Relaxed structures: P6222 NbSi2(0001) on Fm-3m Rb2PtCl6(111)

7 cells of NbSi2(0001) on 3 of Rb2PtCl6(111), with [1-540] along [1-21]; the film is strained by −4.8% and −4.8% in the plane and +2.3% along its normal. The learned potential PET-MAD placed the film on the substrate, for up to three pairs of terminations. DFT then relaxed up to 6 Å on each side of the interface, with the rest of the substrate held and the rest of the film rigid, and the same atoms of each slab alone.

The interface (72 Cl, 42 Nb, 12 Pt, 24 Rb and 84 Si atoms), relaxed in r2SCAN+rVV10:
234
Lattice="0 12.0461 0 -10.4322 -6.0231 0 0 0 48" pbc="T T F"
Cl -8.774 -5.065 6.921
Cl -6.953 -1.909 6.919
Cl -8.608 0.957 6.922
Cl -5.296 0.958 6.921
Cl -1.654 0.957 6.922
Cl -10.431 4.114 6.919
Cl -3.476 4.114 6.919
Cl -5.131 6.98 6.922
Cl -1.819 6.981 6.921
Rb -10.427 -2.01 7.024
Rb -6.95 4.013 7.024
Rb -3.472 10.036 7.024
Pt -10.428 -6.021 8.262
Pt -6.951 0.002 8.262
Pt -3.474 6.025 8.262
Cl -10.431 -4.126 9.633
Cl -8.593 -0.95 9.63
Cl -5.311 -0.946 9.632
Cl -6.954 1.897 9.633
Cl -8.788 5.077 9.632
Cl -5.116 5.074 9.63
Cl -1.833 5.077 9.632
Cl -3.476 7.92 9.633
Cl -1.639 11.096 9.63
Rb -6.951 -4.013 9.73
Rb -10.429 2.01 9.73
Rb -3.474 2.01 9.73
Cl -8.604 -3.063 12.645
Cl -5.305 -3.063 12.645
Rb -6.955 0 12.573
Rb 0 0 12.573
Cl -3.477 0.103 12.645
Cl -8.783 2.96 12.645
Cl -5.127 2.96 12.645
Cl -1.828 2.96 12.645
Rb -3.477 6.023 12.573
Cl -6.955 6.126 12.645
Cl 0 6.126 12.645
Cl -1.65 8.983 12.645
Pt -6.955 -4.015 13.992
Pt -3.477 2.008 13.992
Pt 0 8.031 13.992
Cl -8.604 -4.968 15.339
Cl -6.955 -2.111 15.339
Cl -8.783 1.055 15.339
Cl -5.127 1.055 15.339
Cl -1.828 1.055 15.339
Cl -3.477 3.912 15.339
Cl -5.305 7.078 15.339
Cl -1.65 7.078 15.339
Cl 0 9.936 15.339
Rb -3.477 -2.008 15.412
Rb -6.955 4.015 15.412
Rb 0 4.015 15.412
Rb -6.955 -4.015 18.251
Cl -8.783 -1.055 18.324
Cl -5.127 -1.055 18.324
Cl -1.828 -1.055 18.324
Rb -3.477 2.008 18.251
Cl -6.955 2.111 18.324
Cl 0 2.111 18.324
Cl -8.604 4.968 18.324
Cl -5.305 4.968 18.324
Cl -1.65 4.968 18.324
Rb 0 8.031 18.251
Cl -3.477 8.134 18.324
Pt -3.477 -2.008 19.671
Pt -6.955 4.015 19.671
Pt 0 4.015 19.671
Cl -8.783 -2.96 21.018
Cl -5.127 -2.96 21.018
Cl -3.477 -0.103 21.018
Cl -8.604 3.063 21.018
Cl -5.305 3.063 21.018
Cl -1.65 3.063 21.018
Cl -6.955 5.92 21.018
Cl 0 5.92 21.018
Cl -1.828 9.086 21.018
Rb -6.955 0 21.09
Rb 0 0 21.09
Rb -3.477 6.023 21.09
Cl -5.226 0.884 23.558
Rb -3.742 -2.035 23.733
Cl -5.336 7.106 23.695
Rb -6.785 3.989 23.776
Rb -0.037 4.186 23.856
Cl -3.404 4.089 24.118
Cl -0.327 10.448 24.132
Cl -8.723 -5.031 24.188
Cl -8.63 1.051 24.413
Cl -1.923 6.938 24.394
Cl -7.283 -1.797 24.689
Cl -1.44 1.339 24.715
Pt -3.465 5.771 25.67
Pt -10.226 6.121 25.74
Pt -7.279 0.075 25.985
Rb -4.193 1.558 26.183
Rb -6.515 7.665 26.366
Rb -0.1 8.413 26.43
Cl -8.518 4.896 26.707
Cl -5.068 4.645 26.873
Cl -7.201 2.123 27.217
Cl -9.471 -4.091 27.415
Cl -5.72 -1.02 27.362
Cl -3.463 7.411 27.356
Cl -1.489 11.11 27.352
Cl -10.261 -0.458 27.484
Cl -2.074 3.073 27.593
Nb -8.764 -4.27 29.798
Nb -10.243 0.019 29.806
Nb -2.675 2.69 29.834
Nb -7.223 3.374 29.807
Nb -4.221 6.972 29.825
Nb -1.248 10.462 29.815
Nb -5.741 -0.804 29.887
Si -4.772 4.377 29.876
Si -6.722 6.005 29.91
Si -6.264 -3.39 29.987
Si -8.19 -1.717 29.952
Si -3.278 0.123 29.961
Si -7.758 0.838 30.039
Si -5.148 1.758 29.973
Si -9.707 2.622 29.971
Si -9.167 5.185 29.952
Si -1.731 7.877 30.024
Si -3.715 9.552 29.983
Si -0.791 0.934 30.104
Si -0.195 3.506 30.122
Si -2.313 5.261 30.077
Si -6.214 2.659 32.147
Si -8.229 4.307 32.142
Si -7.688 6.954 32.15
Si -9.713 -3.435 32.211
Nb -7.226 -2.533 32.229
Si -4.716 -1.63 32.174
Si -9.191 -0.781 32.17
Si -2.28 -0.826 32.163
Si -6.743 0.016 32.192
Nb -4.237 0.92 32.248
Nb -8.727 1.77 32.233
Si -1.747 1.817 32.226
Si -3.777 3.475 32.173
Nb -5.737 5.211 32.197
Nb -10.192 6.065 32.238
Si -3.252 6.129 32.186
Si -0.79 6.909 32.197
Si -5.262 7.766 32.157
Nb -2.753 8.672 32.239
Si -0.246 9.553 32.165
Nb -1.266 4.366 32.267
Si -7.436 -3.852 34.446
Nb -9.463 -2.095 34.443
Si -7.016 -1.208 34.447
Si -8.927 0.457 34.45
Nb -2.007 0.481 34.445
Nb -6.481 1.348 34.436
Si -8.505 3.098 34.442
Si -5.948 3.901 34.432
Si -10.414 4.754 34.447
Nb -3.497 4.788 34.434
Nb -7.969 5.646 34.432
Si -5.524 6.531 34.433
Nb -0.518 8.233 34.444
Nb -4.99 9.086 34.431
Si -2.541 9.98 34.449
Si -9.993 -4.655 34.456
Si -4.456 -0.405 34.451
Si -4.034 2.237 34.452
Si -1.472 3.035 34.464
Si -1.054 5.686 34.461
Si -2.966 7.346 34.452
Nb -8.716 -4.247 36.679
Si -6.234 -3.439 36.677
Si -8.214 -1.614 36.677
Nb -5.735 -0.806 36.679
Si -3.254 0.003 36.677
Nb -10.206 0.055 36.679
Si -7.725 0.863 36.677
Si -0.763 0.967 36.677
Si -5.234 1.827 36.677
Nb -2.754 2.636 36.679
Si -9.705 2.688 36.677
Si -0.273 3.444 36.677
Nb -7.225 3.496 36.679
Si -4.744 4.305 36.677
Si -9.215 5.165 36.677
Si -2.253 5.269 36.677
Si -6.724 6.13 36.677
Nb -4.245 6.938 36.679
Si -1.764 7.746 36.677
Si -3.743 9.571 36.677
Nb -1.264 10.38 36.679
Si -9.757 -3.4 38.914
Nb -7.223 -2.529 38.887
Si -4.689 -1.657 38.911
Si -9.16 -0.796 38.911
Si -2.305 -0.819 38.914
Si -6.776 0.042 38.914
Nb -4.243 0.913 38.887
Nb -8.714 1.773 38.887
Si -1.709 1.785 38.911
Si -6.18 2.645 38.911
Si -3.796 3.484 38.914
Si -8.267 4.344 38.914
Nb -1.262 4.355 38.887
Nb -5.733 5.215 38.887
Nb -10.204 6.076 38.887
Si -3.199 6.087 38.911
Si -7.67 6.947 38.911
Si -0.815 6.925 38.914
Si -5.286 7.786 38.914
Nb -2.753 8.657 38.887
Si -0.218 9.529 38.911
Nb -9.456 -2.099 41.115
Nb -2.004 0.482 41.115
Nb -6.475 1.343 41.115
Nb -3.494 4.785 41.115
Nb -7.965 5.645 41.115
Nb -0.513 8.226 41.115
Nb -4.984 9.087 41.115
Si -9.943 -4.657 41.156
Si -7.474 -3.843 41.151
Si -6.962 -1.215 41.156
Si -4.494 -0.402 41.151
Si -8.965 0.459 41.151
Si -3.982 2.227 41.156
Si -1.513 3.04 41.151
Si -8.453 3.087 41.156
Si -5.984 3.901 41.151
Si -1.001 5.669 41.156
Si -5.472 6.529 41.156
Si -3.004 7.342 41.151
Si -2.491 9.971 41.156
Si -0.023 10.784 41.151

The strained slab of P6222 NbSi2(0001) alone (42 Nb and 84 Si atoms), relaxed in r2SCAN+rVV10:
126
Lattice="0 12.0461 0 -10.4322 -6.0231 0 0 0 25.6" pbc="T T F"
Nb -8.708 -4.231 7.218
Si -6.226 -3.344 7.194
Si -8.203 -1.672 7.197
Nb -5.727 -0.782 7.22
Nb -10.199 0.062 7.219
Si -3.24 0.084 7.2
Si -0.754 0.901 7.191
Si -7.722 0.957 7.195
Si -5.231 1.779 7.198
Si -9.696 2.622 7.196
Nb -2.746 2.645 7.221
Nb -7.221 3.518 7.219
Si -0.268 3.528 7.202
Si -4.735 4.39 7.194
Si -2.25 5.209 7.192
Si -9.213 5.258 7.199
Si -6.72 6.075 7.201
Nb -4.24 6.954 7.221
Si -1.756 7.826 7.2
Si -3.742 9.516 7.195
Nb -1.256 10.385 7.219
Si -9.74 -3.402 9.42
Si -4.699 -1.623 9.42
Si -9.17 -0.764 9.421
Si -2.288 -0.822 9.419
Si -6.76 0.043 9.42
Si -1.718 1.815 9.42
Si -6.191 2.68 9.42
Si -3.78 3.482 9.419
Si -8.251 4.343 9.421
Si -3.209 6.119 9.419
Si -0.798 6.922 9.42
Si -7.681 6.982 9.421
Si -5.27 7.786 9.42
Si -0.228 9.56 9.421
Nb -7.219 -2.511 9.473
Nb -4.239 0.93 9.471
Nb -8.711 1.79 9.473
Nb -1.259 4.37 9.472
Nb -5.73 5.232 9.472
Nb -10.201 6.091 9.473
Nb -2.749 8.672 9.471
Si -9.985 -4.634 11.685
Si -7.439 -3.835 11.685
Nb -9.457 -2.084 11.669
Si -7.004 -1.192 11.685
Si -4.458 -0.393 11.685
Si -8.929 0.467 11.685
Nb -2.005 0.497 11.669
Nb -6.476 1.359 11.669
Si -4.023 2.249 11.684
Si -1.478 3.048 11.685
Si -8.494 3.11 11.685
Si -5.948 3.909 11.685
Si -10.419 4.769 11.685
Nb -3.495 4.8 11.669
Nb -7.966 5.661 11.669
Si -1.043 5.691 11.685
Si -5.513 6.552 11.685
Si -2.968 7.35 11.685
Nb -0.515 8.241 11.669
Nb -4.986 9.102 11.669
Si -2.533 9.993 11.685
Nb -8.713 -4.235 13.916
Si -6.231 -3.427 13.914
Si -8.211 -1.602 13.914
Nb -5.732 -0.793 13.916
Si -3.251 0.015 13.914
Nb -10.203 0.067 13.916
Si -7.722 0.875 13.914
Si -0.76 0.979 13.914
Si -5.231 1.84 13.914
Nb -2.751 2.648 13.916
Si -9.702 2.7 13.914
Nb -7.222 3.509 13.916
Si -0.27 3.457 13.914
Si -4.741 4.317 13.914
Si -9.212 5.177 13.914
Si -2.25 5.282 13.914
Si -6.721 6.142 13.914
Nb -4.242 6.95 13.916
Si -1.76 7.759 13.914
Si -3.74 9.584 13.914
Nb -1.261 10.392 13.916
Nb -7.22 -2.517 16.124
Si -4.686 -1.645 16.148
Si -9.157 -0.784 16.148
Nb -4.24 0.925 16.124
Nb -8.711 1.786 16.124
Si -1.706 1.797 16.148
Si -6.177 2.658 16.148
Nb -1.259 4.367 16.124
Nb -5.73 5.228 16.124
Nb -10.201 6.088 16.124
Si -3.196 6.099 16.148
Si -7.667 6.96 16.148
Nb -2.749 8.669 16.124
Si -0.215 9.541 16.148
Si -9.754 -3.388 16.151
Si -2.302 -0.806 16.151
Si -6.773 0.054 16.151
Si -3.792 3.496 16.151
Si -8.264 4.356 16.151
Si -0.812 6.938 16.151
Si -5.283 7.798 16.151
Si -9.94 -4.644 18.393
Si -7.471 -3.831 18.388
Nb -9.452 -2.087 18.352
Si -6.959 -1.203 18.393
Si -4.491 -0.389 18.388
Si -8.962 0.471 18.388
Nb -2.001 0.495 18.352
Nb -6.472 1.355 18.352
Si -3.979 2.239 18.393
Si -8.45 3.1 18.393
Si -1.51 3.052 18.388
Si -5.981 3.913 18.388
Nb -3.491 4.797 18.352
Nb -7.962 5.657 18.352
Si -0.998 5.681 18.393
Si -5.469 6.541 18.393
Si -3 7.355 18.388
Nb -0.51 8.239 18.352
Nb -4.981 9.099 18.352
Si -2.488 9.983 18.393
Si -0.02 10.796 18.388
